Relaxed surfaces of Fe6GeB2 (Immm)

Miller indices refer to the conventional cell with roughly a = 6.7 Å, b = 7.0 Å, c = 7.7 Å. A slab's termination, or an adsorbate's site, needn't be the most stable one. Unless it was free, the lattice is the bulk crystal's, which may come from another functional.

A (111) slab with H added as an adsorbate (20 B, 60 Fe, 10 Ge and 1 H atoms, net moment 148.2 μB), relaxed in r2SCAN with the first 50 atoms held:
91
Lattice="9.7829 0 0 4.5526 9.2238 0 0 0 23.5113" pbc="T T F"
Ge 4.671 3.046 5.758
B 12.287 7.149 5.989
B 6.524 8.338 5.95
Ge 9.832 3.343 6.126
Fe 7.163 3.575 6.187
Fe 3.594 0.577 6.266
Fe 1.11 1.026 6.316
Fe 4.408 8.002 6.321
Fe 6.033 1.055 6.399
Fe 3.881 5.411 6.426
Fe 11.203 5.442 6.36
B 8.058 7.674 6.35
Fe 10.232 7.884 6.432
Fe 6.392 6.331 6.471
Fe 8.674 5.579 6.638
B 12.188 8.755 6.579
Fe 8.461 1.419 6.91
Fe 2.51 3.14 6.855
B 2.661 1.317 7.963
B 6.828 2.317 7.954
Fe 12.243 6.973 8.105
Fe 6.402 8.604 8.056
Fe 5.98 4.338 8.222
Fe 4.668 2.134 8.302
Fe 8.397 3.726 8.32
Ge 4.942 6.621 8.417
Ge 9.861 6.631 8.431
Fe 8.792 8.861 8.39
Fe 10.421 1.98 8.495
Fe 10.796 4.346 8.478
Fe 13.67 8.938 8.518
Fe 6.728 0.25 8.552
Fe 3.424 4.718 8.83
Fe 7.453 6.378 8.802
B 2.636 2.779 8.94
B 8.25 1.696 9.032
Fe 6.646 2.691 10.045
B 7.514 4.598 10.037
B 11.663 5.671 10.025
Fe 2.737 0.968 10.091
Fe 13.255 7.082 10.352
Fe 5.976 7.708 10.435
Fe 10.868 7.676 10.438
Ge 5.23 0.74 10.506
Ge 10.122 0.74 10.506
Fe 5.511 5.281 10.517
Fe 9.502 5.422 10.494
Fe 4.145 3.027 10.573
Fe 9.037 2.995 10.576
Fe 11.541 3.621 10.66
Fe 7.72 0.511 10.916
B 3.35 5.034 10.984
B 7.501 6.102 10.971
Fe 8.36 8.014 10.975
B 6.759 9.002 11.986
B 12.372 7.928 12.073
Fe 7.564 4.323 12.202
Fe 11.584 5.985 12.176
Fe 3.731 1.222 12.464
Fe 1.346 1.765 12.496
Fe 4.198 6.366 12.532
Fe 4.589 8.727 12.515
Fe 6.211 1.854 12.605
Ge 5.193 4.136 12.618
Ge 10.069 4.086 12.607
Fe 6.59 6.942 12.682
Fe 10.336 8.576 12.706
Fe 9.039 6.373 12.77
Fe 2.788 3.734 12.892
B 7.796 0.171 13.042
Fe 8.601 2.11 12.959
B 8.166 8.368 13.071
Fe 1.994 0.052 14.105
Fe 12.5 7.571 14.153
B 2.819 1.951 14.423
Fe 6.373 5.134 14.507
Fe 4.413 0.414 14.618
Fe 4.779 2.82 14.554
B 6.951 3.011 14.636
Fe 8.616 4.358 14.552
Fe 11.143 5.298 14.59
Fe 9.346 0.453 14.688
Fe 6.86 0.897 14.738
Fe 10.6 2.714 14.691
Fe 3.809 5.268 14.65
Fe 7.87 7.123 14.832
Ge 5.165 7.376 14.887
B 2.733 3.557 15.014
B 8.484 2.346 15.051
Ge 10.364 7.683 15.259
H 7.688 5.489 15.584

A (111) slab with H added as an adsorbate (20 B, 60 Fe, 10 Ge and 1 H atoms, net moment 148 μB), relaxed in r2SCAN with the first 50 atoms held:
91
Lattice="9.7829 0 0 4.5526 9.2238 0 0 0 23.5113" pbc="T T F"
Ge 4.671 3.046 5.758
B 12.287 7.149 5.989
B 6.524 8.338 5.95
Ge 9.832 3.343 6.126
Fe 7.163 3.575 6.187
Fe 3.594 0.577 6.266
Fe 1.11 1.026 6.316
Fe 4.408 8.002 6.321
Fe 6.033 1.055 6.399
Fe 3.881 5.411 6.426
Fe 11.203 5.442 6.36
B 8.058 7.674 6.35
Fe 10.232 7.884 6.432
Fe 6.392 6.331 6.471
Fe 8.674 5.579 6.638
B 12.188 8.755 6.579
Fe 8.461 1.419 6.91
Fe 2.51 3.14 6.855
B 2.661 1.317 7.963
B 6.828 2.317 7.954
Fe 12.243 6.973 8.105
Fe 6.402 8.604 8.056
Fe 5.98 4.338 8.222
Fe 4.668 2.134 8.302
Fe 8.397 3.726 8.32
Ge 4.942 6.621 8.417
Ge 9.861 6.631 8.431
Fe 8.792 8.861 8.39
Fe 10.421 1.98 8.495
Fe 10.796 4.346 8.478
Fe 13.67 8.938 8.518
Fe 6.728 0.25 8.552
Fe 3.424 4.718 8.83
Fe 7.453 6.378 8.802
B 2.636 2.779 8.94
B 8.25 1.696 9.032
Fe 6.646 2.691 10.045
B 7.514 4.598 10.037
B 11.663 5.671 10.025
Fe 2.737 0.968 10.091
Fe 13.255 7.082 10.352
Fe 5.976 7.708 10.435
Fe 10.868 7.676 10.438
Ge 5.23 0.74 10.506
Ge 10.122 0.74 10.506
Fe 5.511 5.281 10.517
Fe 9.502 5.422 10.494
Fe 4.145 3.027 10.573
Fe 9.037 2.995 10.576
Fe 11.541 3.621 10.66
Fe 7.724 0.51 10.916
B 3.349 5.034 10.985
B 7.5 6.104 10.972
Fe 8.365 8.013 10.959
B 6.759 9.009 11.981
B 12.377 7.922 12.069
Fe 7.567 4.331 12.223
Fe 11.591 5.984 12.193
Fe 3.725 1.232 12.457
Fe 1.332 1.765 12.52
Fe 4.226 6.353 12.524
Fe 4.591 8.716 12.515
Fe 6.226 1.838 12.611
Ge 5.151 4.07 12.58
Ge 10.072 4.084 12.584
Fe 6.622 6.977 12.688
Fe 10.34 8.565 12.701
Fe 9.035 6.364 12.786
Fe 2.766 3.731 12.899
B 7.8 0.156 13.043
Fe 8.618 2.098 12.963
B 8.184 8.387 13.05
Fe 2.002 0.055 14.105
Fe 12.501 7.545 14.151
B 2.82 1.948 14.429
Fe 6.378 5.12 14.357
Fe 4.425 0.42 14.609
Fe 4.798 2.805 14.568
B 6.962 3.02 14.608
Fe 8.649 4.311 14.574
Fe 3.824 5.263 14.642
Fe 11.142 5.279 14.617
Fe 9.355 0.435 14.692
Fe 6.859 0.876 14.733
Fe 10.606 2.717 14.752
Fe 7.876 7.137 14.821
Ge 5.197 7.348 14.877
B 2.787 3.551 15.007
B 8.456 2.304 15.054
Ge 10.363 7.686 15.259
H 10.078 4.238 15.581

A (111) slab with H added as an adsorbate (20 B, 60 Fe, 10 Ge and 1 H atoms, net moment 148.5 μB), relaxed in r2SCAN with the first 50 atoms held:
91
Lattice="9.7829 0 0 4.5526 9.2238 0 0 0 23.5113" pbc="T T F"
Ge 4.671 3.046 5.758
B 12.287 7.149 5.989
B 6.524 8.338 5.95
Ge 9.832 3.343 6.126
Fe 7.163 3.575 6.187
Fe 3.594 0.577 6.266
Fe 1.11 1.026 6.316
Fe 4.408 8.002 6.321
Fe 6.033 1.055 6.399
Fe 3.881 5.411 6.426
Fe 11.203 5.442 6.36
B 8.058 7.674 6.35
Fe 10.232 7.884 6.432
Fe 6.392 6.331 6.471
Fe 8.674 5.579 6.638
B 12.188 8.755 6.579
Fe 8.461 1.419 6.91
Fe 2.51 3.14 6.855
B 2.661 1.317 7.963
B 6.828 2.317 7.954
Fe 12.243 6.973 8.105
Fe 6.402 8.604 8.056
Fe 5.98 4.338 8.222
Fe 4.668 2.134 8.302
Fe 8.397 3.726 8.32
Ge 4.942 6.621 8.417
Ge 9.861 6.631 8.431
Fe 8.792 8.861 8.39
Fe 10.421 1.98 8.495
Fe 10.796 4.346 8.478
Fe 13.67 8.938 8.518
Fe 6.728 0.25 8.552
Fe 3.424 4.718 8.83
Fe 7.453 6.378 8.802
B 2.636 2.779 8.94
B 8.25 1.696 9.032
Fe 6.646 2.691 10.045
B 7.514 4.598 10.037
B 11.663 5.671 10.025
Fe 2.737 0.968 10.091
Fe 13.255 7.082 10.352
Fe 5.976 7.708 10.435
Fe 10.868 7.676 10.438
Ge 5.23 0.74 10.506
Ge 10.122 0.74 10.506
Fe 5.511 5.281 10.517
Fe 9.502 5.422 10.494
Fe 4.145 3.027 10.573
Fe 9.037 2.995 10.576
Fe 11.541 3.621 10.66
Fe 7.725 0.506 10.915
B 3.345 5.026 11.002
B 7.498 6.106 10.973
Fe 8.366 8.013 10.963
B 6.768 9.009 11.977
B 12.382 7.923 12.074
Fe 7.562 4.325 12.208
Fe 11.572 5.994 12.155
Fe 3.744 1.224 12.458
Fe 1.372 1.778 12.482
Fe 4.597 8.719 12.515
Fe 6.242 1.84 12.599
Ge 5.151 4.081 12.565
Ge 10.078 4.081 12.586
Fe 4.186 6.349 12.566
Fe 6.61 6.975 12.692
Fe 10.348 8.555 12.722
Fe 9.023 6.361 12.77
Fe 8.63 2.096 12.947
B 7.805 0.165 13.041
Fe 2.775 3.77 12.968
B 8.187 8.382 13.053
Fe 2.003 0.068 14.094
Fe 12.513 7.586 14.173
B 2.822 1.971 14.403
Fe 6.335 5.132 14.371
Fe 4.831 2.788 14.511
Fe 8.62 4.368 14.522
Fe 11.07 5.407 14.521
Fe 4.419 0.423 14.62
B 6.971 3.037 14.617
Fe 9.359 0.464 14.688
Fe 6.87 0.91 14.741
Fe 10.583 2.717 14.682
Fe 3.824 5.315 14.727
Fe 7.893 7.13 14.815
Ge 5.208 7.386 14.898
B 8.489 2.365 15.052
B 2.706 3.538 15.081
Ge 10.371 7.725 15.307
H 3.253 4.105 16.053

A (111) slab with S added as an adsorbate (20 B, 60 Fe, 10 Ge and 1 S atoms, net moment 148.6 μB), relaxed in r2SCAN with the first 50 atoms held:
91
Lattice="9.7829 0 0 4.5526 9.2238 0 0 0 23.5113" pbc="T T F"
Ge 4.671 3.046 5.758
B 12.287 7.149 5.989
B 6.524 8.338 5.95
Ge 9.832 3.343 6.126
Fe 7.163 3.575 6.187
Fe 3.594 0.577 6.266
Fe 1.11 1.026 6.316
Fe 4.408 8.002 6.321
Fe 6.033 1.055 6.399
Fe 3.881 5.411 6.426
Fe 11.203 5.442 6.36
B 8.058 7.674 6.35
Fe 10.232 7.884 6.432
Fe 6.392 6.331 6.471
Fe 8.674 5.579 6.638
B 12.188 8.755 6.579
Fe 8.461 1.419 6.91
Fe 2.51 3.14 6.855
B 2.661 1.317 7.963
B 6.828 2.317 7.954
Fe 12.243 6.973 8.105
Fe 6.402 8.604 8.056
Fe 5.98 4.338 8.222
Fe 4.668 2.134 8.302
Fe 8.397 3.726 8.32
Ge 4.942 6.621 8.417
Ge 9.861 6.631 8.431
Fe 8.792 8.861 8.39
Fe 10.421 1.98 8.495
Fe 10.796 4.346 8.478
Fe 13.67 8.938 8.518
Fe 6.728 0.25 8.552
Fe 3.424 4.718 8.83
Fe 7.453 6.378 8.802
B 2.636 2.779 8.94
B 8.25 1.696 9.032
Fe 6.646 2.691 10.045
B 7.514 4.598 10.037
B 11.663 5.671 10.025
Fe 2.737 0.968 10.091
Fe 13.255 7.082 10.352
Fe 5.976 7.708 10.435
Fe 10.868 7.676 10.438
Ge 5.23 0.74 10.506
Ge 10.122 0.74 10.506
Fe 5.511 5.281 10.517
Fe 9.502 5.422 10.494
Fe 4.145 3.027 10.573
Fe 9.037 2.995 10.576
Fe 11.541 3.621 10.66
Fe 7.72 0.51 10.906
B 3.348 5.036 10.981
B 7.501 6.095 10.983
Fe 8.357 8.013 10.977
B 6.759 8.998 11.99
B 12.364 7.927 12.063
Fe 7.592 4.315 12.202
Fe 11.571 5.986 12.168
Fe 3.732 1.214 12.459
Fe 1.354 1.773 12.483
Fe 4.17 6.364 12.533
Fe 4.591 8.723 12.511
Fe 6.208 1.862 12.586
Ge 10.076 4.086 12.617
Ge 5.257 4.205 12.66
Fe 6.583 6.939 12.698
Fe 10.322 8.571 12.711
Fe 9.032 6.37 12.776
Fe 8.614 2.104 12.95
Fe 2.827 3.75 12.871
B 7.797 0.168 13.026
B 8.153 8.37 13.076
Fe 1.975 0.077 14.099
Fe 12.477 7.562 14.138
B 2.828 1.96 14.408
Fe 4.78 2.824 14.52
B 6.98 2.979 14.505
Fe 4.406 0.435 14.62
Fe 8.645 4.291 14.611
Fe 11.158 5.32 14.603
Fe 9.336 0.436 14.683
Fe 6.858 0.891 14.716
Fe 10.614 2.692 14.69
Fe 6.381 5.08 14.666
Fe 3.828 5.275 14.681
Fe 7.949 7.218 14.86
Ge 5.144 7.391 14.864
B 8.488 2.294 15.037
B 2.742 3.56 15.006
Ge 10.412 7.78 15.311
S 7.882 5.492 16.325

A (111) slab with S added as an adsorbate (20 B, 60 Fe, 10 Ge and 1 S atoms, net moment 148.4 μB), relaxed in r2SCAN with the first 50 atoms held:
91
Lattice="9.7829 0 0 4.5526 9.2238 0 0 0 23.5113" pbc="T T F"
Ge 4.671 3.046 5.758
B 12.287 7.149 5.989
B 6.524 8.338 5.95
Ge 9.832 3.343 6.126
Fe 7.163 3.575 6.187
Fe 3.594 0.577 6.266
Fe 1.11 1.026 6.316
Fe 4.408 8.002 6.321
Fe 6.033 1.055 6.399
Fe 3.881 5.411 6.426
Fe 11.203 5.442 6.36
B 8.058 7.674 6.35
Fe 10.232 7.884 6.432
Fe 6.392 6.331 6.471
Fe 8.674 5.579 6.638
B 12.188 8.755 6.579
Fe 8.461 1.419 6.91
Fe 2.51 3.14 6.855
B 2.661 1.317 7.963
B 6.828 2.317 7.954
Fe 12.243 6.973 8.105
Fe 6.402 8.604 8.056
Fe 5.98 4.338 8.222
Fe 4.668 2.134 8.302
Fe 8.397 3.726 8.32
Ge 4.942 6.621 8.417
Ge 9.861 6.631 8.431
Fe 8.792 8.861 8.39
Fe 10.421 1.98 8.495
Fe 10.796 4.346 8.478
Fe 13.67 8.938 8.518
Fe 6.728 0.25 8.552
Fe 3.424 4.718 8.83
Fe 7.453 6.378 8.802
B 2.636 2.779 8.94
B 8.25 1.696 9.032
Fe 6.646 2.691 10.045
B 7.514 4.598 10.037
B 11.663 5.671 10.025
Fe 2.737 0.968 10.091
Fe 13.255 7.082 10.352
Fe 5.976 7.708 10.435
Fe 10.868 7.676 10.438
Ge 5.23 0.74 10.506
Ge 10.122 0.74 10.506
Fe 5.511 5.281 10.517
Fe 9.502 5.422 10.494
Fe 4.145 3.027 10.573
Fe 9.037 2.995 10.576
Fe 11.541 3.621 10.66
Fe 7.725 0.505 10.915
B 3.344 5.034 10.987
B 7.491 6.105 10.969
Fe 8.361 8.023 10.954
B 6.771 9.022 11.982
B 12.379 7.928 12.068
Fe 7.563 4.318 12.22
Fe 11.585 5.994 12.192
Fe 3.749 1.229 12.459
Fe 1.363 1.777 12.486
Fe 4.229 6.351 12.521
Fe 4.596 8.727 12.523
Fe 6.242 1.824 12.607
Ge 5.141 4.047 12.568
Ge 10.076 4.097 12.617
Fe 9.013 6.364 12.735
Fe 6.619 6.992 12.681
Fe 10.334 8.531 12.742
Fe 8.641 2.097 12.942
Fe 2.764 3.761 12.922
B 7.803 0.162 13.048
B 8.176 8.384 13.068
Fe 2.011 0.073 14.116
Fe 12.52 7.545 14.141
Fe 6.396 5.163 14.289
B 2.86 1.96 14.419
B 7.01 3.055 14.531
Fe 4.433 0.428 14.622
Fe 4.814 2.828 14.577
Fe 8.67 4.367 14.644
Fe 9.358 0.451 14.706
Fe 6.896 0.97 14.732
Fe 10.638 2.669 14.691
Fe 3.849 5.262 14.655
Fe 11.155 5.297 14.674
Fe 7.973 7.119 14.864
Ge 5.203 7.367 14.862
B 8.509 2.361 15.049
B 2.768 3.555 15.024
Ge 10.536 7.927 15.401
S 9.387 5.82 16.19

A (111) slab (20 B, 60 Fe and 10 Ge atoms, net moment 148.4 μB), relaxed in r2SCAN with the first 50 atoms held:
90
Lattice="9.7829 0 0 4.5526 9.2238 0 0 0 23.5113" pbc="T T F"
Ge 4.671 3.046 5.758
B 12.287 7.149 5.989
B 6.524 8.338 5.95
Ge 9.832 3.343 6.126
Fe 7.163 3.575 6.187
Fe 3.594 0.577 6.266
Fe 1.11 1.026 6.316
Fe 4.408 8.002 6.321
Fe 6.033 1.055 6.399
Fe 3.881 5.411 6.426
Fe 11.203 5.442 6.36
B 8.058 7.674 6.35
Fe 10.232 7.884 6.432
Fe 6.392 6.331 6.471
Fe 8.674 5.579 6.638
B 12.188 8.755 6.579
Fe 8.461 1.419 6.91
Fe 2.51 3.14 6.855
B 2.661 1.317 7.963
B 6.828 2.317 7.954
Fe 12.243 6.973 8.105
Fe 6.402 8.604 8.056
Fe 5.98 4.338 8.222
Fe 4.668 2.134 8.302
Fe 8.397 3.726 8.32
Ge 4.942 6.621 8.417
Ge 9.861 6.631 8.431
Fe 8.792 8.861 8.39
Fe 10.421 1.98 8.495
Fe 10.796 4.346 8.478
Fe 13.67 8.938 8.518
Fe 6.728 0.25 8.552
Fe 3.424 4.718 8.83
Fe 7.453 6.378 8.802
B 2.636 2.779 8.94
B 8.25 1.696 9.032
Fe 6.646 2.691 10.045
B 7.514 4.598 10.037
B 11.663 5.671 10.025
Fe 2.737 0.968 10.091
Fe 13.255 7.082 10.352
Fe 5.976 7.708 10.435
Fe 10.868 7.676 10.438
Ge 5.23 0.74 10.506
Ge 10.122 0.74 10.506
Fe 5.511 5.281 10.517
Fe 9.502 5.422 10.494
Fe 4.145 3.027 10.573
Fe 9.037 2.995 10.576
Fe 11.541 3.621 10.66
Fe 7.722 0.511 10.921
B 3.349 5.033 10.987
B 7.5 6.105 10.974
Fe 8.366 8.014 10.966
B 6.761 9.007 11.98
B 12.375 7.923 12.072
Fe 7.563 4.326 12.206
Fe 11.587 5.984 12.181
Fe 3.731 1.23 12.458
Fe 1.344 1.764 12.494
Fe 4.213 6.355 12.535
Fe 4.591 8.721 12.518
Fe 6.22 1.842 12.617
Ge 5.156 4.073 12.58
Ge 10.071 4.081 12.595
Fe 6.612 6.972 12.692
Fe 10.343 8.568 12.71
Fe 9.032 6.365 12.786
Fe 2.772 3.731 12.906
B 7.797 0.163 13.05
Fe 8.61 2.099 12.953
B 8.183 8.384 13.057
Fe 1.999 0.058 14.104
Fe 12.502 7.563 14.157
B 2.826 1.947 14.436
Fe 6.338 5.12 14.376
Fe 8.619 4.373 14.537
Fe 4.425 0.423 14.611
Fe 4.784 2.819 14.581
Fe 11.131 5.292 14.586
Fe 9.35 0.451 14.696
Fe 6.864 0.903 14.746
Fe 10.606 2.703 14.689
B 6.956 3.03 14.667
Fe 3.811 5.26 14.653
Fe 7.852 7.124 14.824
Ge 5.181 7.357 14.886
B 2.726 3.554 15.02
B 8.49 2.364 15.061
Ge 10.342 7.658 15.253

A (111) slab with H added as an adsorbate (16 B, 48 Fe, 8 Ge and 1 H atoms, net moment 101.2 μB), relaxed in RPBE with the first 36 atoms held:
73
Lattice="9.8079 0 0 4.697 9.2343 0 0 0 21.491" pbc="T T F"
Ge 4.574 3.086 5.742
B 12.302 7.135 6.025
B 6.504 8.375 6.004
Ge 9.757 3.355 6.109
Fe 3.464 0.554 6.232
Fe 7.058 3.664 6.198
Fe 0.998 1.028 6.348
Fe 5.951 1.094 6.338
Fe 11.176 5.458 6.288
B 8.081 7.681 6.294
Fe 10.265 7.896 6.445
Fe 4.392 8.01 6.384
Fe 3.847 5.457 6.484
Fe 8.636 5.631 6.537
Fe 6.396 6.417 6.549
B 12.207 8.763 6.651
Fe 8.369 1.425 6.9
Fe 2.437 3.145 6.854
B 2.563 1.316 7.942
B 6.742 2.35 7.928
Fe 12.189 6.931 8.126
Fe 6.4 8.619 8.167
Fe 4.555 2.172 8.273
Fe 8.348 3.747 8.322
Fe 5.909 4.347 8.277
Fe 10.787 4.392 8.435
Ge 9.73 6.62 8.409
Fe 8.834 8.903 8.357
Fe 6.596 0.298 8.512
Fe 10.374 1.993 8.523
Ge 4.911 6.622 8.522
Fe 13.676 8.929 8.594
B 2.564 2.828 8.927
B 8.174 1.7 8.993
Fe 3.424 4.698 8.958
Fe 7.382 6.289 8.952
Fe 2.633 1.061 10.041
Fe 6.589 2.652 10.033
B 11.645 5.645 10.001
B 7.448 4.522 10.061
Fe 10.839 7.653 10.396
Ge 5.097 0.731 10.482
Fe 9.446 5.361 10.462
Fe 13.224 7.048 10.476
Ge 10.108 0.763 10.608
Fe 9.029 2.964 10.556
Fe 5.867 7.689 10.624
Fe 4.114 3.012 10.696
Fe 11.465 3.596 10.667
Fe 5.46 5.181 10.717
Fe 7.636 0.412 10.849
Fe 8.3 7.977 10.839
B 7.455 6.036 11.042
B 3.267 4.997 11.064
Fe 7.578 4.21 12.135
Fe 11.448 5.924 12.09
B 12.31 7.819 12.334
Fe 3.629 0.914 12.478
Fe 1.393 1.726 12.541
Fe 6.176 1.901 12.51
Fe 4.44 8.681 12.528
Fe 9.019 6.32 12.638
Fe 10.318 8.578 12.607
B 6.639 8.878 12.617
Fe 8.654 1.891 12.697
Fe 4.058 6.253 12.653
Fe 6.552 6.786 12.747
Fe 2.977 3.706 12.793
Ge 10.055 4.006 12.882
B 7.52 0.216 12.957
B 8.211 8.19 12.99
Ge 5.46 4.292 13.261
H 2.79 2.053 13.539

A (111) slab with H added as an adsorbate (16 B, 48 Fe, 8 Ge and 1 H atoms, net moment 101 μB), relaxed in RPBE with the first 36 atoms held:
73
Lattice="9.8079 0 0 4.697 9.2343 0 0 0 21.491" pbc="T T F"
Ge 4.574 3.086 5.742
B 12.302 7.135 6.025
B 6.504 8.375 6.004
Ge 9.757 3.355 6.109
Fe 3.464 0.554 6.232
Fe 7.058 3.664 6.198
Fe 0.998 1.028 6.348
Fe 5.951 1.094 6.338
Fe 11.176 5.458 6.288
B 8.081 7.681 6.294
Fe 10.265 7.896 6.445
Fe 4.392 8.01 6.384
Fe 3.847 5.457 6.484
Fe 8.636 5.631 6.537
Fe 6.396 6.417 6.549
B 12.207 8.763 6.651
Fe 8.369 1.425 6.9
Fe 2.437 3.145 6.854
B 2.563 1.316 7.942
B 6.742 2.35 7.928
Fe 12.189 6.931 8.126
Fe 6.4 8.619 8.167
Fe 4.555 2.172 8.273
Fe 8.348 3.747 8.322
Fe 5.909 4.347 8.277
Fe 10.787 4.392 8.435
Ge 9.73 6.62 8.409
Fe 8.834 8.903 8.357
Fe 6.596 0.298 8.512
Fe 10.374 1.993 8.523
Ge 4.911 6.622 8.522
Fe 13.676 8.929 8.594
B 2.564 2.828 8.927
B 8.174 1.7 8.993
Fe 3.424 4.698 8.958
Fe 7.382 6.289 8.952
Fe 6.592 2.652 10.044
B 11.645 5.659 9.996
Fe 2.631 1.068 10.055
B 7.45 4.522 10.06
Fe 10.833 7.662 10.418
Ge 5.098 0.733 10.467
Fe 9.045 2.961 10.546
Fe 9.444 5.356 10.463
Fe 13.224 7.056 10.476
Ge 10.084 0.726 10.576
Fe 5.878 7.682 10.623
Fe 4.108 3.01 10.724
Fe 11.477 3.613 10.667
Fe 5.459 5.185 10.709
Fe 8.319 7.962 10.815
Fe 7.629 0.414 10.858
B 7.452 6.032 11.046
B 3.269 5.009 11.058
Fe 7.578 4.196 12.13
Fe 11.447 5.935 12.093
B 12.307 7.825 12.328
Fe 1.408 1.731 12.424
Fe 3.623 0.902 12.477
Fe 6.181 1.888 12.533
Fe 4.456 8.681 12.535
Fe 9.013 6.312 12.638
Fe 8.667 1.897 12.687
Fe 4.058 6.26 12.651
Fe 6.54 6.786 12.747
Fe 10.322 8.583 12.67
B 6.624 8.901 12.657
Fe 2.953 3.715 12.796
B 7.566 0.214 12.948
Ge 10.069 3.995 12.881
B 8.179 8.174 12.966
Ge 5.45 4.281 13.24
H 5.061 0.875 13.473

A (111) slab with OH added as an adsorbate (16 B, 48 Fe, 8 Ge, 1 H and 1 O atoms, net moment 101.3 μB), relaxed in RPBE with the first 36 atoms held:
74
Lattice="9.8079 0 0 4.697 9.2343 0 0 0 21.491" pbc="T T F"
Ge 4.574 3.086 5.742
B 12.302 7.135 6.025
B 6.504 8.375 6.004
Ge 9.757 3.355 6.109
Fe 3.464 0.554 6.232
Fe 7.058 3.664 6.198
Fe 0.998 1.028 6.348
Fe 5.951 1.094 6.338
Fe 11.176 5.458 6.288
B 8.081 7.681 6.294
Fe 10.265 7.896 6.445
Fe 4.392 8.01 6.384
Fe 3.847 5.457 6.484
Fe 8.636 5.631 6.537
Fe 6.396 6.417 6.549
B 12.207 8.763 6.651
Fe 8.369 1.425 6.9
Fe 2.437 3.145 6.854
B 2.563 1.316 7.942
B 6.742 2.35 7.928
Fe 12.189 6.931 8.126
Fe 6.4 8.619 8.167
Fe 4.555 2.172 8.273
Fe 8.348 3.747 8.322
Fe 5.909 4.347 8.277
Fe 10.787 4.392 8.435
Ge 9.73 6.62 8.409
Fe 8.834 8.903 8.357
Fe 6.596 0.298 8.512
Fe 10.374 1.993 8.523
Ge 4.911 6.622 8.522
Fe 13.676 8.929 8.594
B 2.564 2.828 8.927
B 8.174 1.7 8.993
Fe 3.424 4.698 8.958
Fe 7.382 6.289 8.952
Fe 6.583 2.658 10.029
B 11.65 5.653 10.002
Fe 2.636 1.057 10.059
B 7.451 4.523 10.057
Fe 10.839 7.66 10.391
Ge 5.097 0.732 10.486
Fe 9.452 5.362 10.456
Fe 13.226 7.059 10.47
Ge 10.113 0.763 10.605
Fe 9.032 2.963 10.55
Fe 5.869 7.678 10.605
Fe 4.109 3.014 10.719
Fe 11.471 3.602 10.682
Fe 5.459 5.177 10.713
Fe 7.641 0.422 10.843
Fe 8.288 7.994 10.871
B 7.462 6.039 11.034
B 3.267 5.01 11.065
Fe 7.588 4.212 12.12
Fe 11.445 5.945 12.087
B 12.322 7.828 12.33
B 6.672 8.859 12.441
Fe 3.676 0.892 12.529
Fe 1.398 1.74 12.53
Fe 6.219 1.919 12.487
Fe 4.449 8.679 12.503
Fe 4.065 6.267 12.649
Fe 9.023 6.323 12.631
Fe 10.336 8.577 12.613
Fe 8.688 1.894 12.703
Fe 6.557 6.783 12.731
Fe 3.027 3.836 12.843
Ge 10.029 4.033 12.862
B 7.546 0.225 12.954
B 8.212 8.163 13
Ge 5.52 4.35 13.282
O 2.899 2.116 13.933
H 2.752 1.882 14.862

A (111) slab (16 B, 48 Fe and 8 Ge atoms, net moment 101.3 μB), relaxed in RPBE with the first 36 atoms held:
72
Lattice="9.8079 0 0 4.697 9.2343 0 0 0 21.491" pbc="T T F"
Ge 4.574 3.086 5.742
B 12.302 7.135 6.025
B 6.504 8.375 6.004
Ge 9.757 3.355 6.109
Fe 3.464 0.554 6.232
Fe 7.058 3.664 6.198
Fe 0.998 1.028 6.348
Fe 5.951 1.094 6.338
Fe 11.176 5.458 6.288
B 8.081 7.681 6.294
Fe 10.265 7.896 6.445
Fe 4.392 8.01 6.384
Fe 3.847 5.457 6.484
Fe 8.636 5.631 6.537
Fe 6.396 6.417 6.549
B 12.207 8.763 6.651
Fe 8.369 1.425 6.9
Fe 2.437 3.145 6.854
B 2.563 1.316 7.942
B 6.742 2.35 7.928
Fe 12.189 6.931 8.126
Fe 6.4 8.619 8.167
Fe 4.555 2.172 8.273
Fe 8.348 3.747 8.322
Fe 5.909 4.347 8.277
Fe 10.787 4.392 8.435
Ge 9.73 6.62 8.409
Fe 8.834 8.903 8.357
Fe 6.596 0.298 8.512
Fe 10.374 1.993 8.523
Ge 4.911 6.622 8.522
Fe 13.676 8.929 8.594
B 2.564 2.828 8.927
B 8.174 1.7 8.993
Fe 3.424 4.698 8.958
Fe 7.382 6.289 8.952
Fe 2.633 1.064 10.039
Fe 6.591 2.655 10.033
B 11.649 5.653 9.998
B 7.451 4.524 10.064
Fe 10.845 7.658 10.395
Ge 5.105 0.731 10.47
Fe 9.448 5.361 10.469
Fe 13.228 7.054 10.479
Ge 10.093 0.733 10.582
Fe 9.037 2.962 10.554
Fe 5.878 7.684 10.633
Fe 4.106 3.005 10.715
Fe 11.475 3.607 10.669
Fe 5.459 5.181 10.719
Fe 8.314 7.968 10.822
Fe 7.635 0.421 10.865
B 7.453 6.037 11.049
B 3.273 5.003 11.062
Fe 7.579 4.207 12.137
Fe 11.455 5.929 12.091
B 12.313 7.825 12.337
Fe 3.621 0.934 12.442
Fe 1.384 1.723 12.453
Fe 6.168 1.895 12.508
Fe 4.447 8.691 12.546
Fe 9.019 6.324 12.643
Fe 10.322 8.574 12.606
Fe 8.647 1.895 12.702
Fe 4.065 6.259 12.652
B 6.633 8.905 12.695
Fe 2.958 3.692 12.794
Fe 6.552 6.799 12.759
Ge 10.067 3.996 12.881
B 7.521 0.217 12.966
B 8.21 8.212 12.987
Ge 5.443 4.268 13.249
